Relaxed structures from a DFT study of a free-standing (-101) film of 8 cation layers cut from monoclinic (P21/c) ZrO2; at -3% biaxial strain, bare

They can include metastable forms, forms that only their symmetry keeps from distorting, and reference structures, such as a clean host or a free molecule. Many lattices were held, and may come from another functional. Learned potentials proposed many of the starting structures, and made any amorphous part.

A bulk crystal (ZrO2), relaxed in r2SCAN+rVV10 with the lattice of the film's plane held:
{"group": "P2_1/c", "cell": {"a": 5.215, "b": 5.077, "c": 5.351, "beta": 103.3}, "sites": [["O", "4e", 0.0527, 0.1945, 0.8609], ["O", "4e", 0.4506, 0.7484, 0.9806], ["Zr", "4e", 0.2763, 0.0443, 0.2074]]}

A film (32 O and 16 Zr atoms), relaxed in r2SCAN+rVV10:
48
Lattice="5.0766 0 0 0 6.5569 0 0 0 30.4" pbc="T T F"
O 1.976 4.573 6.988
O 1.351 0.991 7.875
Zr 2.428 2.842 7.89
O 3.827 1.21 8.04
Zr 2.675 6 8.249
O 3.799 4.179 8.634
O 1.146 3.064 9.365
Zr 0.193 1.145 9.614
O 1.293 5.785 9.829
O 3.829 6.206 10.19
Zr 4.87 4.325 10.364
O 4.014 2.458 10.695
O 1.498 1.312 11.321
Zr 2.322 6.045 11.817
O 1.283 4.123 11.982
O 3.803 4.514 12.23
Zr 2.753 2.601 12.345
O 3.564 0.75 12.845
O 1.023 6.2 13.42
Zr 0.222 4.324 13.89
O 1.268 2.407 14.035
O 3.811 2.83 14.283
Zr 4.861 0.924 14.456
O 4.051 5.609 14.919
O 1.513 4.498 15.484
Zr 2.323 2.626 15.947
O 1.273 0.721 16.12
O 3.806 1.142 16.368
Zr 2.761 5.785 16.512
O 3.561 3.908 16.984
O 1.026 2.801 17.558
Zr 0.214 0.951 18.057
O 1.265 5.593 18.172
O 3.82 5.986 18.42
Zr 4.86 4.065 18.586
O 4.037 2.238 19.081
O 1.476 1.091 19.709
Zr 2.332 5.781 20.04
O 1.293 3.901 20.213
O 3.832 4.321 20.573
Zr 2.734 2.403 20.788
O 3.688 0.484 21.035
O 1.266 5.926 21.772
Zr 0.139 4.104 22.152
O 1.291 2.338 22.361
Zr 4.967 0.706 22.512
O 3.89 2.557 22.526
O 4.515 5.532 23.412
